Relaxed surfaces of YMoO3 (Pnma)

Miller indices refer to the conventional cell with roughly a = 5.9 Å, b = 8.1 Å, c = 5.5 Å. A slab's termination, or an adsorbate's site, needn't be the most stable one. Unless it was free, the lattice is the bulk crystal's, which may come from another functional.

A (121) slab (12 Mo, 36 O and 12 Y atoms), relaxed in r2SCAN:
60
Lattice="7.9226 0 0 -0.6189 11.0738 0 0 0 23.1993" pbc="T T F"
O 6.984 9.426 7.725
O 3.971 1.897 7.973
O -0.018 3.459 7.957
O 4.181 7.269 8.025
O 2.057 5.389 8.268
Y 2.081 2.891 8.614
Y 5.964 2.808 8.698
Mo 4.28 0.066 8.842
Mo 0.152 5.315 8.82
Mo -0.268 10.844 8.782
O 1.748 10.253 8.916
O 6.318 0.619 8.96
Mo 3.956 5.538 8.981
Y 2.275 8.094 8.99
Y 5.99 8.056 9.013
O 5.975 5.284 9.271
O 0.242 7.335 9.628
O 4.293 9.343 9.882
O 1.126 1.475 10.023
O 3.432 3.812 10.128
O 3.079 6.603 10.489
O 0.499 4.456 10.605
O -0.509 9.962 10.611
O 4.044 0.712 10.731
O 6.248 2.688 10.894
Y 6.218 0.17 11.287
O 5.937 7.469 11.442
Y 1.444 11.071 11.497
Mo 0.309 2.623 11.6
Mo 4.271 2.623 11.6
Mo 0 8.16 11.6
Mo 3.961 8.16 11.6
Y 6.479 5.25 11.702
O 1.985 8.852 11.757
Y 2.324 5.077 11.912
O 2.293 2.559 12.305
O 4.497 4.535 12.468
O 0.12 0.791 12.594
O 0.509 6.359 12.588
O 4.843 9.717 12.71
O 5.109 1.435 13.071
O 7.416 3.771 13.176
O 3.63 6.978 13.317
O -0.242 8.986 13.572
O 1.948 11.037 13.928
O 2.224 4.628 14.24
Y 5.647 8.227 14.209
Y 1.932 8.264 14.186
Mo 3.966 10.783 14.218
O 6.175 6.068 14.283
Mo 4.262 5.181 14.357
Mo 0.268 5.476 14.418
Mo -0.152 11.006 14.379
Y 2.577 2.439 14.501
Y 6.46 2.356 14.585
O 5.865 10.932 14.932
O 0.637 1.788 15.243
O 4.571 3.349 15.226
O 3.742 9.051 15.174
O 0.938 6.894 15.474

A (121) slab with O added as an adsorbate (12 Mo, 37 O and 12 Y atoms, net moment 2 μB), relaxed in r2SCAN with the first 35 atoms held:
61
Lattice="7.9226 0 0 -0.6189 11.0738 0 0 0 23.1993" pbc="T T F"
O 6.984 9.426 6.475
O 3.971 1.897 6.723
O -0.018 3.459 6.707
O 4.181 7.269 6.775
O 2.057 5.389 7.018
Y 5.964 2.808 7.448
Y 2.081 2.891 7.364
Mo -0.268 10.844 7.532
Mo 4.28 0.066 7.592
Mo 0.152 5.315 7.57
O 6.318 0.619 7.71
Mo 3.956 5.538 7.731
Y 2.275 8.094 7.74
O 1.748 10.253 7.666
Y 5.99 8.056 7.763
O 5.975 5.284 8.021
O 0.242 7.335 8.378
O 4.293 9.343 8.632
O 1.126 1.475 8.773
O 3.432 3.812 8.878
O 3.079 6.603 9.239
O 0.499 4.456 9.355
O -0.509 9.962 9.361
O 4.044 0.712 9.481
O 6.248 2.688 9.644
Y 6.218 0.17 10.037
O 5.937 7.469 10.192
Y 1.444 11.071 10.247
Mo 0.309 2.623 10.35
Mo 4.271 2.623 10.35
Mo 0 8.16 10.35
Mo 3.961 8.16 10.35
Y 6.479 5.25 10.452
O 1.985 8.852 10.507
Y 2.324 5.077 10.662
O 2.301 2.558 11.102
O 4.493 4.558 11.212
O 0.113 0.786 11.337
O 0.524 6.368 11.314
O 4.706 9.775 11.469
O 5.083 1.444 11.916
O 7.447 3.795 11.93
O 3.629 7.044 12.06
O -0.234 9.047 12.277
O 1.999 10.867 12.551
Y 5.674 8.262 12.842
Y 1.968 8.376 12.879
O 2.263 4.69 13.021
O 6.225 6.115 12.969
Mo 4.298 5.29 13.091
Mo -0.093 11.035 13.113
Mo 0.311 5.54 13.159
Mo 3.989 10.949 13.233
Y 2.682 2.515 13.347
Y 6.506 2.443 13.374
O 5.897 10.998 13.658
O 3.85 9.147 13.885
O 0.704 1.794 13.959
O 4.714 3.575 13.972
O 0.965 6.996 14.164
O 4.056 0.994 14.464

A (121) slab with O added as an adsorbate (12 Mo, 37 O and 12 Y atoms, net moment 2 μB), relaxed in r2SCAN with the first 35 atoms held:
61
Lattice="7.9226 0 0 -0.6189 11.0738 0 0 0 23.1993" pbc="T T F"
O 6.984 9.426 6.475
O 3.971 1.897 6.723
O -0.018 3.459 6.707
O 4.181 7.269 6.775
O 2.057 5.389 7.018
Y 5.964 2.808 7.448
Y 2.081 2.891 7.364
Mo -0.268 10.844 7.532
Mo 4.28 0.066 7.592
Mo 0.152 5.315 7.57
O 6.318 0.619 7.71
Mo 3.956 5.538 7.731
Y 2.275 8.094 7.74
O 1.748 10.253 7.666
Y 5.99 8.056 7.763
O 5.975 5.284 8.021
O 0.242 7.335 8.378
O 4.293 9.343 8.632
O 1.126 1.475 8.773
O 3.432 3.812 8.878
O 3.079 6.603 9.239
O 0.499 4.456 9.355
O -0.509 9.962 9.361
O 4.044 0.712 9.481
O 6.248 2.688 9.644
Y 6.218 0.17 10.037
O 5.937 7.469 10.192
Y 1.444 11.071 10.247
Mo 0.309 2.623 10.35
Mo 4.271 2.623 10.35
Mo 0 8.16 10.35
Mo 3.961 8.16 10.35
Y 6.479 5.25 10.452
O 1.985 8.852 10.507
Y 2.324 5.077 10.662
O 2.294 2.581 11.054
O 4.489 4.534 11.23
O 0.129 0.784 11.331
O 0.541 6.364 11.388
O 4.83 9.723 11.455
O 5.119 1.459 11.851
O 7.443 3.784 11.923
O 3.639 6.967 12.059
O -0.269 8.96 12.303
O 1.941 11.039 12.633
Y 1.905 8.241 12.845
O 2.146 4.63 13.026
O 6.17 6.05 12.99
Y 5.619 8.234 12.956
Mo 3.962 10.792 12.971
Mo 4.232 5.169 13.118
Mo -0.169 10.969 13.104
Y 2.575 2.401 13.244
Mo 0.167 5.336 13.323
Y 6.5 2.401 13.451
O 5.869 10.861 13.693
O 3.684 9.05 13.887
O 0.666 1.691 13.983
O 4.511 3.363 13.974
O 0.819 6.862 14.097
O 7.515 4.205 14.52

A (121) slab with O added as an adsorbate (12 Mo, 37 O and 12 Y atoms, net moment 2 μB), relaxed in r2SCAN with the first 35 atoms held:
61
Lattice="7.9226 0 0 -0.6189 11.0738 0 0 0 23.1993" pbc="T T F"
O 6.984 9.426 6.475
O 3.971 1.897 6.723
O -0.018 3.459 6.707
O 4.181 7.269 6.775
O 2.057 5.389 7.018
Y 5.964 2.808 7.448
Y 2.081 2.891 7.364
Mo -0.268 10.844 7.532
Mo 4.28 0.066 7.592
Mo 0.152 5.315 7.57
O 6.318 0.619 7.71
Mo 3.956 5.538 7.731
Y 2.275 8.094 7.74
O 1.748 10.253 7.666
Y 5.99 8.056 7.763
O 5.975 5.284 8.021
O 0.242 7.335 8.378
O 4.293 9.343 8.632
O 1.126 1.475 8.773
O 3.432 3.812 8.878
O 3.079 6.603 9.239
O 0.499 4.456 9.355
O -0.509 9.962 9.361
O 4.044 0.712 9.481
O 6.248 2.688 9.644
Y 6.218 0.17 10.037
O 5.937 7.469 10.192
Y 1.444 11.071 10.247
Mo 0.309 2.623 10.35
Mo 4.271 2.623 10.35
Mo 0 8.16 10.35
Mo 3.961 8.16 10.35
Y 6.479 5.25 10.452
O 1.985 8.852 10.507
Y 2.324 5.077 10.662
O 2.287 2.597 11.067
O 0.115 0.799 11.35
O 4.49 4.516 11.259
O 0.566 6.373 11.347
O 4.852 9.695 11.49
O 5.128 1.434 11.813
O 7.48 3.766 11.922
O 3.606 6.957 12.068
O -0.291 8.961 12.344
O 1.934 11.071 12.637
O 6.194 6.017 12.724
Y 1.872 8.243 12.932
O 2.317 4.692 13.038
Mo 3.953 10.794 12.962
Y 5.582 8.167 13.064
Mo -0.174 10.983 13.12
Y 2.585 2.422 13.231
Mo 4.253 5.299 13.249
Mo 0.25 5.481 13.153
Y 6.494 2.356 13.302
O 5.856 10.927 13.697
O 4.592 3.453 13.861
O 3.643 9.106 13.895
O 0.65 1.792 13.961
O 0.811 6.914 14.228
O 4.437 6.356 14.587

A (121) slab (12 Mo, 36 O and 12 Y atoms), relaxed in r2SCAN with the first 35 atoms held:
60
Lattice="7.9226 0 0 -0.6189 11.0738 0 0 0 23.1993" pbc="T T F"
O 6.984 9.426 6.475
O 3.971 1.897 6.723
O -0.018 3.459 6.707
O 4.181 7.269 6.775
O 2.057 5.389 7.018
Y 5.964 2.808 7.448
Y 2.081 2.891 7.364
Mo -0.268 10.844 7.532
Mo 4.28 0.066 7.592
Mo 0.152 5.315 7.57
O 6.318 0.619 7.71
Mo 3.956 5.538 7.731
Y 2.275 8.094 7.74
O 1.748 10.253 7.666
Y 5.99 8.056 7.763
O 5.975 5.284 8.021
O 0.242 7.335 8.378
O 4.293 9.343 8.632
O 1.126 1.475 8.773
O 3.432 3.812 8.878
O 3.079 6.603 9.239
O 0.499 4.456 9.355
O -0.509 9.962 9.361
O 4.044 0.712 9.481
O 6.248 2.688 9.644
Y 6.218 0.17 10.037
O 5.937 7.469 10.192
Y 1.444 11.071 10.247
Mo 0.309 2.623 10.35
Mo 4.271 2.623 10.35
Mo 0 8.16 10.35
Mo 3.961 8.16 10.35
Y 6.479 5.25 10.452
O 1.985 8.852 10.507
Y 2.324 5.077 10.662
O 2.295 2.543 11.048
O 4.508 4.514 11.233
O 0.118 0.791 11.345
O 0.627 6.452 11.306
O 4.856 9.698 11.455
O 5.115 1.417 11.821
O 7.448 3.751 11.962
O 3.657 6.919 12.051
O -0.276 8.929 12.362
O 1.917 11.05 12.663
Y 1.87 8.131 12.855
Y 5.587 8.176 12.941
Mo 3.925 10.744 12.937
O 2.143 4.564 12.975
O 6.171 5.964 12.994
Mo 4.211 5.108 13.116
Mo -0.199 10.954 13.111
Y 2.507 2.378 13.255
Mo 0.157 5.341 13.294
Y 6.435 2.317 13.374
O 5.826 10.854 13.68
O 3.661 8.992 13.852
O 0.582 1.722 14.005
O 4.496 3.296 13.979
O 0.871 6.776 14.214

A (121) slab with CO added as an adsorbate (1 C, 12 Mo, 37 O and 12 Y atoms, net moment 2 μB), relaxed in r2SCAN with the first 35 atoms held:
62
Lattice="7.9226 0 0 -0.6189 11.0738 0 0 0 23.1993" pbc="T T F"
O 6.984 9.426 6.475
O 3.971 1.897 6.723
O -0.018 3.459 6.707
O 4.181 7.269 6.775
O 2.057 5.389 7.018
Y 5.964 2.808 7.448
Y 2.081 2.891 7.364
Mo -0.268 10.844 7.532
Mo 4.28 0.066 7.592
Mo 0.152 5.315 7.57
O 6.318 0.619 7.71
Mo 3.956 5.538 7.731
Y 2.275 8.094 7.74
O 1.748 10.253 7.666
Y 5.99 8.056 7.763
O 5.975 5.284 8.021
O 0.242 7.335 8.378
O 4.293 9.343 8.632
O 1.126 1.475 8.773
O 3.432 3.812 8.878
O 3.079 6.603 9.239
O 0.499 4.456 9.355
O -0.509 9.962 9.361
O 4.044 0.712 9.481
O 6.248 2.688 9.644
Y 6.218 0.17 10.037
O 5.937 7.469 10.192
Y 1.444 11.071 10.247
Mo 0.309 2.623 10.35
Mo 4.271 2.623 10.35
Mo 0 8.16 10.35
Mo 3.961 8.16 10.35
Y 6.479 5.25 10.452
O 1.985 8.852 10.507
Y 2.324 5.077 10.662
O 2.3 2.591 11.097
O 4.49 4.571 11.223
O 0.129 0.782 11.312
O 0.509 6.369 11.326
O 4.759 9.73 11.443
O 5.108 1.457 11.891
O 7.478 3.836 11.959
O 3.612 7.045 12.069
O -0.229 9.009 12.312
O 1.992 10.927 12.497
Y 5.613 8.329 12.888
Y 2 8.47 12.854
O 2.178 4.704 13.012
O 6.254 6.075 13.008
Mo 4.28 5.29 13.095
Mo -0.106 11.051 13.102
Mo 0.306 5.597 13.173
Mo 3.977 10.994 13.265
Y 6.456 2.41 13.393
Y 2.663 2.47 13.397
O 5.941 11.001 13.684
O 0.65 1.83 13.901
O 3.789 9.118 13.923
O 4.683 3.594 13.973
O 0.915 6.945 14.172
C 3.991 0.834 14.737
O 3.362 1.49 15.554

A (121) slab with CO added as an adsorbate (1 C, 12 Mo, 37 O and 12 Y atoms, net moment 2.3 μB), relaxed in r2SCAN with the first 35 atoms held:
62
Lattice="7.9226 0 0 -0.6189 11.0738 0 0 0 23.1993" pbc="T T F"
O 6.984 9.426 6.475
O 3.971 1.897 6.723
O -0.018 3.459 6.707
O 4.181 7.269 6.775
O 2.057 5.389 7.018
Y 5.964 2.808 7.448
Y 2.081 2.891 7.364
Mo -0.268 10.844 7.532
Mo 4.28 0.066 7.592
Mo 0.152 5.315 7.57
O 6.318 0.619 7.71
Mo 3.956 5.538 7.731
Y 2.275 8.094 7.74
O 1.748 10.253 7.666
Y 5.99 8.056 7.763
O 5.975 5.284 8.021
O 0.242 7.335 8.378
O 4.293 9.343 8.632
O 1.126 1.475 8.773
O 3.432 3.812 8.878
O 3.079 6.603 9.239
O 0.499 4.456 9.355
O -0.509 9.962 9.361
O 4.044 0.712 9.481
O 6.248 2.688 9.644
Y 6.218 0.17 10.037
O 5.937 7.469 10.192
Y 1.444 11.071 10.247
Mo 0.309 2.623 10.35
Mo 4.271 2.623 10.35
Mo 0 8.16 10.35
Mo 3.961 8.16 10.35
Y 6.479 5.25 10.452
O 1.985 8.852 10.507
Y 2.324 5.077 10.662
O 2.292 2.54 11.033
O 4.505 4.518 11.217
O 0.128 0.783 11.313
O 0.583 6.415 11.345
O 4.851 9.703 11.446
O 5.137 1.437 11.826
O 7.485 3.768 11.951
O 3.651 6.935 12.044
O -0.273 8.921 12.335
O 1.924 11.046 12.637
Y 1.892 8.172 12.836
O 2.176 4.588 12.931
O 6.167 6.003 12.872
Y 5.594 8.195 12.939
Mo 3.934 10.767 12.929
Mo 4.238 5.122 13.103
Mo -0.193 10.949 13.085
Y 2.486 2.423 13.254
Mo 0.135 5.338 13.336
Y 6.458 2.347 13.459
O 5.834 10.853 13.663
O 3.667 9.015 13.848
O 4.458 3.326 13.945
O 0.607 1.667 13.985
O 0.868 6.795 14.159
C 7.506 4.343 14.841
O 6.996 3.62 15.649

A (121) slab with CO added as an adsorbate (1 C, 12 Mo, 37 O and 12 Y atoms), relaxed in r2SCAN with the first 35 atoms held:
62
Lattice="7.9226 0 0 -0.6189 11.0738 0 0 0 23.1993" pbc="T T F"
O 6.984 9.426 6.475
O 3.971 1.897 6.723
O -0.018 3.459 6.707
O 4.181 7.269 6.775
O 2.057 5.389 7.018
Y 5.964 2.808 7.448
Y 2.081 2.891 7.364
Mo -0.268 10.844 7.532
Mo 4.28 0.066 7.592
Mo 0.152 5.315 7.57
O 6.318 0.619 7.71
Mo 3.956 5.538 7.731
Y 2.275 8.094 7.74
O 1.748 10.253 7.666
Y 5.99 8.056 7.763
O 5.975 5.284 8.021
O 0.242 7.335 8.378
O 4.293 9.343 8.632
O 1.126 1.475 8.773
O 3.432 3.812 8.878
O 3.079 6.603 9.239
O 0.499 4.456 9.355
O -0.509 9.962 9.361
O 4.044 0.712 9.481
O 6.248 2.688 9.644
Y 6.218 0.17 10.037
O 5.937 7.469 10.192
Y 1.444 11.071 10.247
Mo 0.309 2.623 10.35
Mo 4.271 2.623 10.35
Mo 0 8.16 10.35
Mo 3.961 8.16 10.35
Y 6.479 5.25 10.452
O 1.985 8.852 10.507
Y 2.324 5.077 10.662
O 2.291 2.565 11.06
O 4.497 4.505 11.224
O 0.127 0.787 11.336
O 0.556 6.392 11.346
O 4.856 9.701 11.476
O 5.146 1.423 11.794
O 7.499 3.807 11.94
O 3.637 6.995 12.07
O -0.268 8.952 12.357
O 1.929 11.008 12.658
O 6.262 6.031 12.857
Y 1.921 8.318 12.892
Mo 3.952 10.803 12.947
O 2.117 4.675 12.963
Y 5.579 8.197 13.012
Mo -0.176 11.014 13.129
Y 2.561 2.505 13.247
Mo 4.238 5.327 13.24
Mo 0.251 5.554 13.166
Y 6.441 2.382 13.31
O 5.845 10.961 13.683
O 4.57 3.382 13.888
O 3.68 9.087 13.908
O 0.627 1.801 13.97
O 0.828 6.873 14.238
C 3.986 6.145 15.007
O 3.861 6.582 16.081

A (121) slab with O added as an adsorbate (12 Mo, 37 O and 12 Y atoms), relaxed in r2SCAN with the first 35 atoms held:
61
Lattice="7.9226 0 0 -0.6189 11.0738 0 0 0 23.1993" pbc="T T F"
O 6.984 9.426 6.475
O 3.971 1.897 6.723
O -0.018 3.459 6.707
O 4.181 7.269 6.775
O 2.057 5.389 7.018
Y 5.964 2.808 7.448
Y 2.081 2.891 7.364
Mo -0.268 10.844 7.532
Mo 4.28 0.066 7.592
Mo 0.152 5.315 7.57
O 6.318 0.619 7.71
Mo 3.956 5.538 7.731
Y 2.275 8.094 7.74
O 1.748 10.253 7.666
Y 5.99 8.056 7.763
O 5.975 5.284 8.021
O 0.242 7.335 8.378
O 4.293 9.343 8.632
O 1.126 1.475 8.773
O 3.432 3.812 8.878
O 3.079 6.603 9.239
O 0.499 4.456 9.355
O -0.509 9.962 9.361
O 4.044 0.712 9.481
O 6.248 2.688 9.644
Y 6.218 0.17 10.037
O 5.937 7.469 10.192
Y 1.444 11.071 10.247
Mo 0.309 2.623 10.35
Mo 4.271 2.623 10.35
Mo 0 8.16 10.35
Mo 3.961 8.16 10.35
Y 6.479 5.25 10.452
O 1.985 8.852 10.507
Y 2.324 5.077 10.662
O 2.307 2.583 11.101
O 4.485 4.578 11.22
O 0.144 0.776 11.314
O 0.505 6.362 11.324
O 4.771 9.731 11.45
O 5.17 1.405 11.83
O 7.453 3.806 11.983
O 3.593 7.06 12.061
O -0.242 9.002 12.302
O 1.943 10.951 12.536
Y 1.965 8.467 12.844
Y 5.639 8.317 12.902
O 2.167 4.692 13.013
O 6.246 6.08 13.004
Mo 4.266 5.309 13.09
Mo 3.971 10.924 13.147
Mo -0.133 11.041 13.119
Mo 0.299 5.57 13.166
Y 2.63 2.419 13.373
Y 6.383 2.337 13.465
O 5.923 10.934 13.71
O 3.781 9.138 13.906
O 0.624 1.817 13.981
O 4.676 3.66 13.979
O 0.905 6.937 14.16
O 4.182 1.156 14.379

A (121) slab with O added as an adsorbate (12 Mo, 37 O and 12 Y atoms), relaxed in r2SCAN with the first 35 atoms held:
61
Lattice="7.9226 0 0 -0.6189 11.0738 0 0 0 23.1993" pbc="T T F"
O 6.984 9.426 6.475
O 3.971 1.897 6.723
O -0.018 3.459 6.707
O 4.181 7.269 6.775
O 2.057 5.389 7.018
Y 5.964 2.808 7.448
Y 2.081 2.891 7.364
Mo -0.268 10.844 7.532
Mo 4.28 0.066 7.592
Mo 0.152 5.315 7.57
O 6.318 0.619 7.71
Mo 3.956 5.538 7.731
Y 2.275 8.094 7.74
O 1.748 10.253 7.666
Y 5.99 8.056 7.763
O 5.975 5.284 8.021
O 0.242 7.335 8.378
O 4.293 9.343 8.632
O 1.126 1.475 8.773
O 3.432 3.812 8.878
O 3.079 6.603 9.239
O 0.499 4.456 9.355
O -0.509 9.962 9.361
O 4.044 0.712 9.481
O 6.248 2.688 9.644
Y 6.218 0.17 10.037
O 5.937 7.469 10.192
Y 1.444 11.071 10.247
Mo 0.309 2.623 10.35
Mo 4.271 2.623 10.35
Mo 0 8.16 10.35
Mo 3.961 8.16 10.35
Y 6.479 5.25 10.452
O 1.985 8.852 10.507
Y 2.324 5.077 10.662
O 2.293 2.602 11.073
O 0.12 0.799 11.336
O 4.501 4.544 11.279
O 0.535 6.367 11.324
O 4.814 9.673 11.462
O 5.149 1.512 11.839
O 7.568 3.822 11.959
O 3.581 6.977 12.064
O -0.291 8.96 12.363
O 1.915 11.01 12.503
O 6.264 6.009 12.813
Y 1.955 8.446 12.876
O 2.252 4.698 13.036
Y 5.52 8.253 13.03
Mo -0.164 11.008 13.12
Mo 3.959 10.981 13.086
Mo 4.206 5.32 13.247
Mo 0.263 5.576 13.151
Y 2.637 2.348 13.252
Y 6.511 2.383 13.349
O 5.895 11.036 13.716
O 4.603 3.533 13.863
O 3.688 9.136 13.911
O 0.673 1.823 13.95
O 0.859 6.884 14.193
O 4.384 6.397 14.564

A (121) slab (12 Mo, 36 O and 12 Y atoms, net moment 2 μB), relaxed in r2SCAN with the first 35 atoms held:
60
Lattice="7.9226 0 0 -0.6189 11.0738 0 0 0 23.1993" pbc="T T F"
O 6.984 9.426 6.475
O 3.971 1.897 6.723
O -0.018 3.459 6.707
O 4.181 7.269 6.775
O 2.057 5.389 7.018
Y 5.964 2.808 7.448
Y 2.081 2.891 7.364
Mo -0.268 10.844 7.532
Mo 4.28 0.066 7.592
Mo 0.152 5.315 7.57
O 6.318 0.619 7.71
Mo 3.956 5.538 7.731
Y 2.275 8.094 7.74
O 1.748 10.253 7.666
Y 5.99 8.056 7.763
O 5.975 5.284 8.021
O 0.242 7.335 8.378
O 4.293 9.343 8.632
O 1.126 1.475 8.773
O 3.432 3.812 8.878
O 3.079 6.603 9.239
O 0.499 4.456 9.355
O -0.509 9.962 9.361
O 4.044 0.712 9.481
O 6.248 2.688 9.644
Y 6.218 0.17 10.037
O 5.937 7.469 10.192
Y 1.444 11.071 10.247
Mo 0.309 2.623 10.35
Mo 4.271 2.623 10.35
Mo 0 8.16 10.35
Mo 3.961 8.16 10.35
Y 6.479 5.25 10.452
O 1.985 8.852 10.507
Y 2.324 5.077 10.662
O 2.296 2.581 11.066
O 4.494 4.555 11.232
O 0.117 0.795 11.332
O 0.494 6.357 11.327
O 4.814 9.696 11.432
O 5.073 1.526 11.893
O 7.486 3.825 11.958
O 3.606 7.004 12.071
O -0.246 8.988 12.337
O 1.944 10.982 12.516
Y 5.596 8.277 12.914
Y 2.012 8.476 12.875
O 2.174 4.647 12.994
O 6.249 6.027 13.038
Mo 4.259 5.223 13.11
Mo -0.135 11.035 13.129
Mo 3.982 10.961 13.133
Mo 0.312 5.568 13.172
Y 2.681 2.362 13.262
Y 6.494 2.396 13.387
O 5.919 11.058 13.718
O 3.803 9.062 13.939
O 0.7 1.833 13.956
O 4.62 3.483 14.002
O 0.945 6.904 14.172
